Relaxed point defects in Mg2ZnO3 (P-3m1)

Each is one defect in a periodic cell, named by the atoms that it adds and removes. Nearby atoms may have rearranged, and its site needn't be the most stable one. Unless it was free, the lattice is the bulk crystal's, which may come from another functional.

Mg in place of one O atom (Mg33O47Zn16, charge -2), loosely relaxed in r2SCAN:
96
Lattice="8.9737 5.181 0 1.4956 7.7714 -7.3067 1.4956 7.7714 7.3067" pbc="T T T"
Zn 10.417 12.913 -7.298
O 7.483 11.218 -6.068
O 2.968 8.632 -6.021
Mg 2.999 6.905 -4.863
Mg 4.475 9.485 -4.866
Mg 7.48 9.475 -4.876
Mg 5.99 12.093 -4.911
Mg 8.962 12.071 -4.875
Mg 10.454 14.671 -4.821
O 4.503 7.761 -3.67
O 5.989 10.358 -3.718
O 8.971 10.355 -3.671
O 7.457 12.939 -3.698
O 1.496 7.774 -3.629
O 7.475 7.782 -3.555
O 2.993 10.361 -3.643
O 8.976 15.54 -3.629
Mg 1.492 5.985 -2.541
Mg 4.539 6.011 -2.48
Mg 4.525 11.246 -2.542
Mg 7.411 11.182 -2.502
Mg 5.914 13.777 -2.5
Mg 3.034 8.61 -2.359
Mg 6.036 8.578 -2.447
Mg 8.991 8.658 -2.403
Mg 8.91 13.775 -2.38
Mg 10.471 16.454 -2.359
O 3.117 6.726 -1.383
O 4.727 9.471 -1.364
O 8.826 11.863 -1.39
O 3.09 12.313 -1.36
O 7.22 14.656 -1.387
O 8.885 17.466 -1.378
O 1.511 4.308 -1.256
O 4.481 4.311 -1.285
O 5.998 6.874 -1.254
O 7.504 9.443 -1.255
O 5.948 12.066 -1.322
O 4.456 14.726 -1.255
O 8.983 6.912 -1.226
Zn 3.34 10.57 -0.359
Zn 1.469 7.339 -0.342
Zn 8.598 15.732 -0.336
Zn 1.471 2.575 0.009
Zn 4.478 2.645 -0.017
Zn 3.035 5.145 -0.016
Zn 5.983 5.187 -0.018
Zn 7.415 7.749 0.01
Zn 4.285 7.894 0.031
Zn 8.937 10.297 -0.003
Zn 6.082 10.404 -0.033
Zn 4.58 13.014 -0.031
Zn 7.777 13.119 0.034
Zn 5.91 15.541 -0.005
Zn 10.477 17.921 0.032
Mg 10.461 14.665 0.337
O 4.481 6.053 1.24
O 4.541 11.256 1.23
O 2.976 3.444 1.259
O 1.494 5.978 1.265
O 7.476 6.044 1.29
O 5.982 8.641 1.266
O 8.96 8.617 1.286
O 7.511 11.245 1.253
O 2.995 13.815 1.265
O 6.015 13.834 1.253
O 7.425 16.434 1.26
O 2.975 8.659 1.518
O 10.479 16.381 1.508
O 9.01 13.839 1.588
Mg 1.479 4.312 2.442
Mg 2.973 6.92 2.432
Mg 5.96 6.908 2.432
Mg 4.478 9.527 2.426
Mg 7.48 9.505 2.446
Mg 3.009 12.065 2.422
Mg 6.01 12.104 2.394
Mg 9.002 12.093 2.455
Mg 7.493 14.701 2.454
Mg 10.483 14.689 2.729
O 2.992 5.188 3.59
O 4.482 7.771 3.641
O 5.967 10.38 3.6
O 8.973 10.38 3.639
O 4.493 12.929 3.598
O 7.464 12.942 3.672
O 1.505 7.761 3.752
O 3.026 10.382 3.752
Mg 5.934 8.659 4.769
Mg 7.479 11.284 4.829
Mg 1.476 6.117 4.86
Mg 3.021 8.637 4.904
Mg 4.503 11.234 4.864
Mg 8.972 13.812 4.916
O 4.489 9.513 6.051
O 8.954 12.113 6.056

Mg in place of one O atom (Mg33O47Zn16, charge -4), loosely relaxed in r2SCAN:
96
Lattice="8.9737 5.181 0 1.4956 7.7714 -7.3067 1.4956 7.7714 7.3067" pbc="T T T"
O 3.009 8.635 -6.09
O 7.482 11.245 -6.073
Mg 3.019 6.881 -4.935
Mg 4.532 9.507 -4.938
Mg 7.509 9.538 -4.852
Mg 5.986 12.069 -4.901
Mg 8.972 12.065 -4.924
Mg 10.449 14.663 -4.897
O 1.508 7.705 -3.827
O 4.563 7.738 -3.783
O 3.074 10.355 -3.799
O 6.026 10.361 -3.733
O 7.444 12.926 -3.724
O 8.994 10.411 -3.611
O 4.498 12.901 -3.644
Mg 3.128 8.583 -2.677
Mg 8.867 13.792 -2.605
Mg 4.592 6.016 -2.488
Mg 6.09 8.536 -2.502
Mg 7.413 11.181 -2.475
Mg 5.945 13.762 -2.46
Mg 10.442 16.424 -2.499
Mg 1.495 6.156 -2.394
Mg 9.023 8.651 -2.448
Mg 4.458 11.172 -2.435
O 3.196 6.805 -1.485
O 4.755 9.425 -1.506
O 6.11 6.832 -1.359
O 8.787 11.961 -1.354
O 4.493 4.321 -1.276
O 9.017 6.909 -1.278
O 7.522 9.432 -1.301
O 5.935 12.052 -1.284
O 3.031 12.239 -1.327
O 7.296 14.633 -1.345
O 4.474 14.702 -1.272
O 8.888 17.413 -1.336
O 1.521 4.358 -1.237
Mg 10.546 14.484 -0.873
Zn 3.727 8.284 -0.109
Zn 5.918 10.311 -0.051
Zn 5.967 15.543 -0.054
Zn 1.485 2.609 -0.026
Zn 4.475 2.662 -0.029
Zn 3.035 5.335 -0.05
Zn 5.936 5.263 -0.031
Zn 7.352 7.774 -0.032
Zn 8.908 10.33 -0.032
Zn 4.552 12.99 -0.031
Zn 7.674 13.073 -0.026
Zn 8.843 15.71 0.002
Zn 10.444 18.071 -0.016
Zn 3.045 10.691 0.187
Zn 10.297 12.647 0.354
O 3.005 3.448 1.216
O 7.457 6.053 1.228
O 8.967 8.602 1.237
O 3.031 13.843 1.217
O 6.016 13.82 1.23
O 4.462 5.972 1.288
O 5.985 8.68 1.255
O 7.477 11.172 1.26
O 4.561 11.318 1.344
O 7.467 16.445 1.264
O 1.465 5.888 1.438
O 10.568 16.637 1.511
O 8.875 13.612 1.577
O 3.081 8.551 1.761
Mg 10.461 14.712 2.346
Mg 1.513 4.243 2.432
Mg 5.899 6.944 2.353
Mg 7.457 9.481 2.402
Mg 6.039 12.098 2.417
Mg 7.499 14.668 2.421
Mg 3.016 6.828 2.536
Mg 4.533 9.532 2.5
Mg 8.943 11.978 2.569
Mg 3.052 12.169 2.555
O 7.405 7.788 3.53
O 4.542 12.962 3.626
O 9.025 15.538 3.628
O 4.534 7.724 3.729
O 8.95 10.312 3.67
O 3.043 10.427 3.744
O 5.988 10.372 3.652
O 7.469 12.887 3.689
O 1.485 7.697 3.753
Mg 3.013 8.642 4.826
Mg 9.036 13.79 4.848
Mg 1.495 6.061 4.882
Mg 5.986 8.61 4.856
Mg 7.462 11.246 4.871
Mg 4.509 11.266 4.881
O 4.489 9.516 6.038
O 8.966 12.078 6.058
Zn 10.445 12.954 7.277

Mg in place of one O atom (Mg33O47Zn16, charge +3, atomic moments summing to 0.5 μB), loosely relaxed in r2SCAN:
96
Lattice="8.9737 5.181 0 1.4956 7.7714 -7.3067 1.4956 7.7714 7.3067" pbc="T T T"
O 3.001 8.704 -6.061
O 7.457 11.291 -6.089
Mg 3.025 6.96 -4.931
Mg 4.493 9.561 -4.903
Mg 7.468 9.55 -4.884
Mg 8.966 12.128 -4.912
Mg 10.488 14.728 -4.874
Mg 6.005 12.131 -4.821
O 1.511 7.85 -3.656
O 4.492 7.794 -3.685
O 7.478 7.805 -3.69
O 5.961 10.403 -3.689
O 8.973 10.418 -3.712
O 7.485 12.974 -3.657
O 2.976 10.402 -3.649
O 9.004 15.57 -3.626
Mg 1.519 6.099 -2.675
Mg 3.068 8.632 -2.55
Mg 4.502 6.062 -2.497
Mg 5.966 8.648 -2.516
Mg 8.959 8.646 -2.514
Mg 7.48 11.246 -2.482
Mg 4.481 11.269 -2.486
Mg 8.909 13.813 -2.525
Mg 10.494 16.537 -2.504
Mg 5.992 13.85 -2.444
O 1.499 4.238 -1.432
O 7.42 9.489 -1.421
O 4.53 4.325 -1.339
O 5.936 6.916 -1.272
O 8.953 6.947 -1.257
O 4.415 9.5 -1.3
O 2.997 12.095 -1.268
O 6.004 12.082 -1.257
O 4.518 14.714 -1.276
O 7.539 14.693 -1.272
O 9.012 17.272 -1.276
O 2.89 6.898 -1.204
O 9.063 12.156 -1.248
Zn 1.233 5.638 -0.306
Zn 7.419 7.62 -0.052
Zn 5.714 10.434 -0.055
Zn 1.512 2.617 -0.029
Zn 6.121 5.182 -0.028
Zn 4.498 7.819 -0.006
Zn 2.957 10.459 0.008
Zn 4.495 13.028 -0.018
Zn 7.484 13 -0.001
Zn 5.988 15.585 -0.017
Zn 8.942 15.623 0.018
Zn 7.511 18.117 -0.028
Zn 10.487 18.178 -0.016
Zn 3.489 5.125 0.059
Mg 1.538 7.98 0.108
Zn 8.132 10.019 0.194
O 2.988 3.565 1.224
O 3.017 8.718 1.217
O 6.061 8.735 1.2
O 2.997 13.875 1.238
O 6 13.869 1.224
O 9.019 13.897 1.214
O 7.476 16.462 1.24
O 10.464 16.458 1.233
O 4.549 6.147 1.3
O 7.492 6.086 1.275
O 8.998 8.697 1.282
O 4.469 11.285 1.252
O 7.464 11.337 1.332
O 1.532 6.232 1.387
Mg 1.513 4.411 2.446
Mg 6.005 6.96 2.45
Mg 4.492 9.551 2.442
Mg 2.994 12.128 2.41
Mg 5.978 12.151 2.437
Mg 7.496 14.722 2.412
Mg 3.036 6.984 2.492
Mg 8.975 12.17 2.473
Mg 10.481 14.739 2.461
Mg 7.457 9.539 2.572
O 4.523 7.823 3.642
O 2.997 10.394 3.618
O 4.506 13.008 3.602
O 7.494 13.008 3.634
O 3.01 5.228 3.659
O 1.518 7.836 3.663
O 5.988 10.394 3.65
O 8.983 10.427 3.652
Mg 4.512 11.234 4.805
Mg 7.501 11.278 4.842
Mg 8.985 13.851 4.825
Mg 1.521 6.104 4.853
Mg 3.004 8.685 4.855
Mg 5.985 8.662 4.872
O 4.509 9.528 6.043
O 9.003 12.124 6.028
Zn 1.555 7.803 7.284

Mg in place of one O atom (Mg33O47Zn16, charge +1, atomic moments summing to 0.7 μB), loosely relaxed in r2SCAN:
96
Lattice="8.9737 5.181 0 1.4956 7.7714 -7.3067 1.4956 7.7714 7.3067" pbc="T T T"
O 7.48 11.211 -6.074
O 2.973 8.634 -6.046
Mg 3.001 6.908 -4.876
Mg 4.477 9.493 -4.87
Mg 7.5 9.48 -4.893
Mg 5.984 12.086 -4.883
Mg 8.968 12.079 -4.889
Mg 10.458 14.671 -4.853
O 4.503 7.768 -3.682
O 8.976 10.349 -3.689
O 5.981 10.354 -3.683
O 7.458 12.938 -3.691
O 7.484 7.785 -3.631
O 2.967 10.347 -3.629
O 10.463 12.948 -3.647
O 8.964 15.539 -3.65
Mg 1.501 5.991 -2.55
Mg 4.529 6.024 -2.495
Mg 3.026 8.576 -2.455
Mg 5.995 8.62 -2.464
Mg 4.5 11.23 -2.513
Mg 7.448 11.203 -2.492
Mg 5.943 13.796 -2.494
Mg 8.911 13.784 -2.467
Mg 10.431 16.464 -2.457
Mg 8.981 8.648 -2.43
O 3.093 6.781 -1.364
O 8.911 17.427 -1.37
O 1.499 4.328 -1.262
O 4.493 4.322 -1.3
O 5.989 6.904 -1.27
O 8.978 6.91 -1.258
O 4.521 9.483 -1.303
O 7.476 9.48 -1.285
O 8.891 12.008 -1.336
O 2.99 12.113 -1.299
O 5.954 12.071 -1.273
O 7.344 14.646 -1.343
O 4.464 14.682 -1.284
Zn 1.538 7.248 -0.253
Zn 8.526 15.84 -0.271
Zn 3.415 10.598 -0.089
Zn 1.474 2.575 -0.009
Zn 4.452 2.689 -0.024
Zn 3.058 5.097 -0.023
Zn 5.994 5.186 -0.025
Zn 8.931 5.177 -0.009
Zn 7.454 7.741 -0.008
Zn 4.459 7.778 -0.008
Zn 8.936 10.263 -0.011
Zn 6.1 10.376 -0.02
Zn 4.56 13.049 -0.015
Zn 7.546 12.995 0.003
Zn 5.874 15.556 -0.014
Zn 10.461 18.1 -0.006
Mg 10.389 14.648 0.245
O 4.475 6.048 1.232
O 5.985 8.647 1.233
O 7.521 11.236 1.237
O 3.006 13.812 1.235
O 6.016 13.844 1.239
O 2.979 3.445 1.257
O 1.509 6 1.261
O 7.469 6.039 1.262
O 8.966 8.618 1.262
O 2.993 8.733 1.296
O 4.576 11.274 1.285
O 7.447 16.437 1.26
O 10.571 16.362 1.302
O 9 13.816 1.36
Mg 1.489 4.308 2.438
Mg 2.987 6.931 2.415
Mg 5.969 6.903 2.416
Mg 4.496 9.517 2.429
Mg 7.481 9.505 2.428
Mg 3.018 12.088 2.432
Mg 6.022 12.109 2.422
Mg 9 12.099 2.43
Mg 7.507 14.691 2.426
Mg 10.495 14.688 2.664
O 2.983 5.179 3.624
O 4.473 7.777 3.613
O 5.98 10.376 3.604
O 8.979 10.374 3.626
O 4.501 12.944 3.607
O 7.492 12.958 3.639
O 1.511 7.763 3.679
O 3.019 10.375 3.7
Mg 1.487 6.056 4.846
Mg 5.932 8.666 4.751
Mg 4.499 11.232 4.842
Mg 7.48 11.272 4.81
Mg 3.005 8.631 4.877
Mg 8.973 13.814 4.878
O 4.496 9.495 6.043
O 8.973 12.093 6.036

Mg in place of one O atom (Mg33O47Zn16, charge -1, atomic moments summing to 0.7 μB), loosely relaxed in r2SCAN:
96
Lattice="8.9737 5.181 0 1.4956 7.7714 -7.3067 1.4956 7.7714 7.3067" pbc="T T T"
Zn 10.417 12.925 -7.296
O 7.482 11.221 -6.06
O 2.968 8.633 -6.025
Mg 2.998 6.907 -4.862
Mg 4.476 9.484 -4.862
Mg 7.49 9.475 -4.88
Mg 5.991 12.09 -4.893
Mg 8.964 12.077 -4.867
Mg 10.455 14.67 -4.821
O 4.507 7.761 -3.675
O 5.989 10.357 -3.7
O 8.972 10.361 -3.658
O 7.459 12.94 -3.681
O 7.475 7.777 -3.583
O 2.978 10.353 -3.617
O 10.466 12.949 -3.629
O 8.965 15.544 -3.637
Mg 1.498 5.989 -2.532
Mg 4.545 6.011 -2.494
Mg 6.024 8.596 -2.454
Mg 4.516 11.237 -2.529
Mg 7.433 11.196 -2.484
Mg 5.923 13.784 -2.491
Mg 3.034 8.582 -2.381
Mg 8.987 8.653 -2.409
Mg 8.917 13.794 -2.389
Mg 10.435 16.46 -2.38
O 3.127 6.715 -1.385
O 8.876 17.49 -1.386
O 1.502 4.314 -1.253
O 4.487 4.317 -1.291
O 5.996 6.888 -1.253
O 4.664 9.47 -1.348
O 7.498 9.463 -1.263
O 8.843 11.945 -1.333
O 5.944 12.066 -1.291
O 3.04 12.232 -1.333
O 7.253 14.632 -1.346
O 4.453 14.704 -1.262
O 8.979 6.911 -1.232
Zn 1.544 7.324 -0.307
Zn 8.597 15.788 -0.331
Zn 3.411 10.577 -0.244
Zn 1.472 2.575 0.009
Zn 4.465 2.658 -0.02
Zn 3.053 5.122 -0.019
Zn 5.988 5.185 -0.017
Zn 7.438 7.744 0.011
Zn 4.361 7.833 0.023
Zn 8.947 10.293 0.001
Zn 6.097 10.381 -0.024
Zn 4.558 13.036 -0.019
Zn 7.628 13.049 0.026
Zn 5.904 15.55 -0.003
Zn 10.447 17.995 0.024
Mg 10.448 14.679 0.302
O 4.483 6.049 1.247
O 4.547 11.259 1.248
O 2.976 3.445 1.267
O 1.5 5.993 1.255
O 7.474 6.043 1.288
O 5.983 8.64 1.257
O 8.963 8.617 1.283
O 7.507 11.238 1.252
O 2.995 13.813 1.259
O 6.007 13.831 1.253
O 7.432 16.434 1.256
O 2.981 8.675 1.47
O 9 13.817 1.47
O 10.509 16.384 1.461
Mg 1.479 4.313 2.445
Mg 2.978 6.925 2.432
Mg 5.966 6.904 2.437
Mg 4.48 9.519 2.436
Mg 7.479 9.505 2.444
Mg 3.008 12.074 2.435
Mg 6.008 12.102 2.406
Mg 9.003 12.097 2.439
Mg 7.505 14.696 2.432
Mg 10.488 14.685 2.707
O 2.985 5.182 3.61
O 4.48 7.769 3.645
O 5.965 10.38 3.598
O 8.975 10.38 3.634
O 4.495 12.93 3.598
O 1.499 7.758 3.73
O 3.021 10.379 3.744
O 7.48 12.952 3.653
Mg 5.93 8.664 4.772
Mg 7.477 11.293 4.813
Mg 1.476 6.087 4.862
Mg 3.011 8.632 4.899
Mg 4.5 11.234 4.86
Mg 8.973 13.813 4.908
O 4.483 9.506 6.051
O 8.961 12.107 6.055

Zn in place of one O atom (Mg32O47Zn17, charge +2), loosely relaxed in r2SCAN:
96
Lattice="8.9737 5.181 0 1.4956 7.7714 -7.3067 1.4956 7.7714 7.3067" pbc="T T T"
O 7.47 11.211 -6.075
O 2.965 8.633 -6.036
Mg 2.994 6.908 -4.863
Mg 4.468 9.5 -4.853
Mg 7.473 9.503 -4.867
Mg 5.982 12.087 -4.875
Mg 8.965 12.08 -4.887
Mg 10.455 14.671 -4.854
O 4.495 7.763 -3.662
O 8.976 10.349 -3.692
O 5.983 10.363 -3.665
O 7.459 12.941 -3.68
O 2.973 10.352 -3.62
O 10.463 12.966 -3.627
O 8.982 15.529 -3.628
Mg 1.496 6.01 -2.517
Mg 4.501 6.034 -2.465
Mg 3.056 8.595 -2.485
Mg 6.002 8.625 -2.464
Mg 8.979 8.629 -2.459
Mg 4.519 11.242 -2.505
Mg 7.467 11.209 -2.477
Mg 5.964 13.814 -2.475
Mg 8.9 13.773 -2.502
Mg 10.465 16.48 -2.486
O 1.501 4.327 -1.26
O 4.491 4.317 -1.291
O 3.003 6.882 -1.301
O 5.981 6.905 -1.272
O 8.976 6.909 -1.269
O 4.524 9.493 -1.297
O 7.49 9.485 -1.287
O 3.006 12.121 -1.298
O 5.972 12.083 -1.253
O 8.949 12.059 -1.312
O 4.48 14.695 -1.288
O 7.44 14.67 -1.309
O 8.957 17.289 -1.3
Zn 1.48 7.266 -0.08
Zn 3.449 10.625 -0.078
Zn 10.492 14.689 -0.122
Zn 8.53 15.779 -0.08
Zn 1.473 2.576 -0.004
Zn 4.444 2.679 -0.012
Zn 3.049 5.093 -0.012
Zn 5.996 5.187 -0.019
Zn 8.933 5.19 -0.01
Zn 7.466 7.735 -0.009
Zn 4.489 7.766 -0.013
Zn 8.941 10.24 -0.005
Zn 6.11 10.359 -0.012
Zn 7.491 12.96 -0.013
Zn 4.547 13.066 -0.011
Zn 5.858 15.571 -0.006
Zn 10.466 18.134 -0.014
O 4.47 6.042 1.231
O 5.984 8.649 1.24
O 2.964 8.662 1.204
O 7.522 11.234 1.24
O 3.002 13.81 1.242
O 6.011 13.848 1.241
O 9.019 13.842 1.199
O 10.481 16.368 1.203
O 2.974 3.441 1.265
O 1.501 5.975 1.312
O 7.466 6.038 1.264
O 8.962 8.613 1.27
O 4.565 11.27 1.315
O 7.419 16.442 1.314
Mg 2.992 6.899 2.44
Mg 5.97 6.904 2.418
Mg 4.498 9.507 2.435
Mg 7.481 9.5 2.443
Mg 3.005 12.092 2.435
Mg 6.014 12.106 2.446
Mg 8.985 12.085 2.446
Mg 7.481 14.686 2.447
Mg 1.491 4.302 2.453
Mg 10.476 14.682 2.504
O 2.996 5.179 3.644
O 1.499 7.777 3.638
O 4.477 7.778 3.615
O 2.999 10.365 3.645
O 5.992 10.365 3.636
O 8.972 10.371 3.645
O 4.495 12.957 3.636
O 7.496 12.959 3.628
O 8.98 15.542 3.637
Mg 1.497 6.065 4.84
Mg 2.991 8.642 4.849
Mg 5.952 8.651 4.789
Mg 4.492 11.226 4.835
Mg 7.478 11.238 4.842
Mg 8.974 13.815 4.857
O 4.499 9.495 6.048
O 8.971 12.087 6.034

Zn in place of one O atom (Mg32O47Zn17, charge +4), loosely relaxed in r2SCAN:
96
Lattice="8.9737 5.181 0 1.4956 7.7714 -7.3067 1.4956 7.7714 7.3067" pbc="T T T"
O 7.461 11.188 -6.096
O 2.961 8.628 -6.036
Mg 2.997 6.9 -4.884
Mg 4.474 9.5 -4.874
Mg 7.457 9.511 -4.855
Mg 5.965 12.078 -4.888
Mg 8.951 12.062 -4.921
Mg 10.447 14.665 -4.877
O 3.009 5.203 -3.662
O 4.516 7.751 -3.689
O 7.487 7.78 -3.656
O 5.966 10.354 -3.664
O 8.974 10.351 -3.698
O 7.418 12.918 -3.72
O 2.947 10.335 -3.611
O 10.456 12.983 -3.626
O 8.994 15.515 -3.624
Mg 3.112 8.556 -2.594
Mg 8.821 13.727 -2.623
Mg 10.46 16.55 -2.595
Mg 1.49 6.022 -2.537
Mg 4.508 6.035 -2.473
Mg 6.004 8.627 -2.466
Mg 4.506 11.24 -2.529
Mg 7.449 11.204 -2.488
Mg 5.949 13.803 -2.489
Mg 8.985 8.656 -2.427
O 4.494 4.321 -1.288
O 5.971 6.914 -1.277
O 8.984 6.916 -1.264
O 2.956 6.981 -1.304
O 4.423 9.479 -1.306
O 7.481 9.503 -1.284
O 2.939 12.061 -1.319
O 5.941 12.067 -1.252
O 8.952 12.136 -1.342
O 7.512 14.64 -1.333
O 4.491 14.683 -1.284
O 9.017 17.203 -1.302
O 1.502 4.365 -1.243
Zn 1.444 7.205 -0.108
Zn 3.513 10.687 -0.097
Zn 8.496 15.764 -0.093
Zn 1.47 2.572 0.002
Zn 4.437 2.677 -0.004
Zn 3.05 5.082 0
Zn 5.99 5.186 -0.023
Zn 8.93 5.196 -0.011
Zn 7.466 7.727 -0.009
Zn 4.51 7.757 -0.025
Zn 8.934 10.212 0.017
Zn 6.13 10.362 0.004
Zn 7.453 12.936 -0.037
Zn 4.557 13.085 0
Zn 5.846 15.579 0.01
Zn 10.466 18.165 -0.029
Zn 10.541 14.686 0.31
O 4.45 6.044 1.21
O 2.992 8.665 1.235
O 5.98 8.658 1.23
O 7.54 11.249 1.227
O 3.007 13.797 1.229
O 6.032 13.853 1.227
O 9.043 13.852 1.158
O 10.502 16.369 1.211
O 2.962 3.434 1.264
O 1.5 5.988 1.319
O 7.453 6.029 1.254
O 8.956 8.608 1.273
O 4.574 11.274 1.332
O 7.435 16.433 1.311
Mg 1.491 4.302 2.435
Mg 5.949 6.902 2.387
Mg 7.475 9.506 2.424
Mg 2.994 6.886 2.451
Mg 4.525 9.52 2.456
Mg 3.03 12.107 2.454
Mg 6.029 12.114 2.452
Mg 8.989 12.079 2.455
Mg 7.477 14.695 2.453
Mg 10.496 14.694 2.699
O 2.977 5.173 3.64
O 4.481 7.775 3.614
O 6.011 10.364 3.646
O 8.968 10.396 3.617
O 7.509 12.972 3.615
O 1.505 7.776 3.653
O 3.021 10.38 3.676
Mg 1.498 6.07 4.837
Mg 5.962 8.64 4.778
Mg 4.504 11.234 4.846
Mg 7.481 11.248 4.833
Mg 3.014 8.634 4.878
Mg 8.965 13.812 4.879
O 8.971 12.081 6.029
O 4.527 9.483 6.062

Zn in place of one O atom (Mg32O47Zn17, charge -2), loosely relaxed in r2SCAN:
96
Lattice="8.9737 5.181 0 1.4956 7.7714 -7.3067 1.4956 7.7714 7.3067" pbc="T T T"
O 7.473 11.245 -6.054
O 2.982 8.644 -6.032
Mg 2.984 6.905 -4.868
Mg 4.482 9.506 -4.87
Mg 7.488 9.509 -4.861
Mg 5.986 12.091 -4.889
Mg 8.97 12.076 -4.878
Mg 10.464 14.675 -4.819
O 4.511 7.756 -3.682
O 3.005 10.369 -3.654
O 5.989 10.361 -3.694
O 7.453 12.936 -3.682
O 1.497 7.768 -3.64
O 7.483 7.771 -3.649
O 8.977 10.377 -3.648
O 8.975 15.543 -3.637
Mg 4.532 6.002 -2.469
Mg 6.053 8.585 -2.465
Mg 8.997 8.627 -2.471
Mg 4.483 11.222 -2.453
Mg 7.425 11.175 -2.474
Mg 5.914 13.794 -2.475
Mg 1.492 6.039 -2.449
Mg 3.122 8.562 -2.422
Mg 8.845 13.738 -2.425
Mg 10.476 16.552 -2.419
O 1.506 4.297 -1.264
O 4.482 4.311 -1.29
O 3.129 6.734 -1.331
O 6.018 6.873 -1.279
O 8.984 6.913 -1.265
O 7.519 9.427 -1.285
O 4.73 9.456 -1.33
O 8.822 11.896 -1.316
O 5.956 12.072 -1.285
O 3.078 12.322 -1.33
O 7.243 14.642 -1.317
O 4.447 14.749 -1.286
O 8.899 17.471 -1.331
Zn 10.48 14.677 -0.846
Zn 1.468 7.454 -0.056
Zn 3.272 10.53 -0.063
Zn 1.478 2.577 -0.013
Zn 4.488 2.645 -0.027
Zn 3.041 5.147 -0.026
Zn 5.991 5.187 -0.022
Zn 7.444 7.744 -0.011
Zn 4.366 7.842 -0.004
Zn 8.939 10.288 -0.024
Zn 6.065 10.359 -0.03
Zn 4.528 13.025 -0.031
Zn 7.604 13.025 -0.008
Zn 5.906 15.546 -0.027
Zn 8.701 15.675 -0.042
Zn 10.472 17.998 -0.003
O 2.988 3.452 1.252
O 1.497 5.993 1.28
O 4.5 6.032 1.254
O 7.487 6.05 1.282
O 6.01 8.627 1.265
O 8.979 8.623 1.277
O 4.529 11.25 1.273
O 7.477 11.2 1.258
O 2.998 13.843 1.263
O 5.961 13.826 1.258
O 7.436 16.433 1.28
O 3.083 8.599 1.418
O 8.874 13.759 1.436
O 10.481 16.508 1.419
Mg 10.471 14.681 2.339
Mg 1.5 4.31 2.438
Mg 3.004 6.913 2.443
Mg 5.97 6.911 2.43
Mg 7.472 9.493 2.442
Mg 5.993 12.094 2.41
Mg 8.965 12.082 2.448
Mg 7.468 14.675 2.449
Mg 4.502 9.5 2.454
Mg 3.001 12.101 2.455
O 2.994 5.186 3.612
O 5.977 10.368 3.623
O 8.973 10.389 3.626
O 4.489 12.942 3.621
O 1.498 7.775 3.657
O 4.502 7.765 3.658
O 3.014 10.374 3.676
O 7.456 12.938 3.663
Mg 1.488 6.13 4.84
Mg 2.998 8.658 4.836
Mg 4.494 11.227 4.85
Mg 7.468 11.283 4.839
Mg 8.997 13.828 4.843
Mg 5.98 8.631 4.861
O 4.478 9.515 6.043
O 8.962 12.135 6.028
Zn 10.424 12.936 7.293

Zn in place of one O atom (Mg32O47Zn17, charge -4), loosely relaxed in r2SCAN:
96
Lattice="8.9737 5.181 0 1.4956 7.7714 -7.3067 1.4956 7.7714 7.3067" pbc="T T T"
O 2.996 8.636 -6.078
O 7.471 11.236 -6.056
Mg 2.982 6.888 -4.912
Mg 4.497 9.517 -4.911
Mg 5.986 12.09 -4.9
Mg 8.972 12.052 -4.918
Mg 10.461 14.675 -4.865
Mg 7.474 9.536 -4.815
O 1.496 7.696 -3.791
O 3.063 10.401 -3.801
O 4.502 7.756 -3.709
O 5.994 10.369 -3.701
O 7.453 12.937 -3.709
O 7.477 7.772 -3.615
O 8.976 10.406 -3.601
Mg 4.532 6.009 -2.459
Mg 3.073 8.59 -2.533
Mg 6.048 8.579 -2.461
Mg 7.414 11.195 -2.465
Mg 5.928 13.776 -2.465
Mg 8.899 13.77 -2.517
Mg 10.474 16.497 -2.525
Mg 1.483 6.109 -2.409
Mg 9.001 8.648 -2.446
Mg 4.428 11.191 -2.43
O 3.132 6.752 -1.365
O 4.718 9.447 -1.395
O 3.065 12.315 -1.386
O 8.915 17.462 -1.362
O 1.513 4.32 -1.257
O 4.487 4.313 -1.279
O 6.027 6.868 -1.298
O 8.996 6.92 -1.266
O 7.511 9.442 -1.283
O 8.808 11.926 -1.327
O 5.93 12.057 -1.298
O 7.263 14.616 -1.326
O 4.458 14.736 -1.282
Zn 10.502 14.689 -1.071
Zn 1.493 2.587 -0.022
Zn 3.031 5.213 -0.033
Zn 5.983 5.184 -0.034
Zn 7.413 7.76 -0.027
Zn 4.192 7.969 -0.043
Zn 5.984 10.362 -0.049
Zn 8.943 10.353 -0.036
Zn 4.497 12.959 -0.049
Zn 7.681 13.066 -0.024
Zn 5.965 15.519 -0.036
Zn 10.495 17.802 -0.035
Zn 3.073 10.421 0.195
Zn 10.439 12.866 0.155
Zn 8.896 15.548 0.156
O 3.014 3.465 1.208
O 7.476 6.045 1.236
O 8.977 8.637 1.23
O 5.976 8.653 1.224
O 3.004 13.804 1.223
O 1.494 6.008 1.3
O 4.49 6.03 1.253
O 7.465 11.201 1.252
O 4.526 11.251 1.316
O 5.958 13.817 1.251
O 7.453 16.42 1.297
O 3.128 8.577 1.597
O 8.823 13.729 1.562
O 10.489 16.556 1.592
Mg 1.516 4.313 2.398
Mg 5.947 6.926 2.387
Mg 7.456 9.498 2.397
Mg 6 12.098 2.41
Mg 10.47 14.678 2.399
Mg 3.022 6.883 2.492
Mg 4.539 9.503 2.522
Mg 3.023 12.132 2.524
Mg 8.948 12.051 2.482
Mg 7.435 14.675 2.483
O 7.413 7.808 3.517
O 3.003 5.186 3.608
O 5.987 10.379 3.633
O 8.969 10.381 3.601
O 4.506 12.947 3.633
O 4.526 7.749 3.706
O 1.495 7.766 3.692
O 3.034 10.385 3.735
O 7.435 12.924 3.69
Mg 1.482 6.126 4.847
Mg 7.473 11.277 4.85
Mg 6.034 8.59 4.895
Mg 3.018 8.65 4.86
Mg 4.512 11.238 4.878
Mg 8.998 13.828 4.858
O 4.5 9.51 6.05
O 8.964 12.145 6.012
Zn 6.033 10.375 7.273
Zn 10.428 12.909 7.28
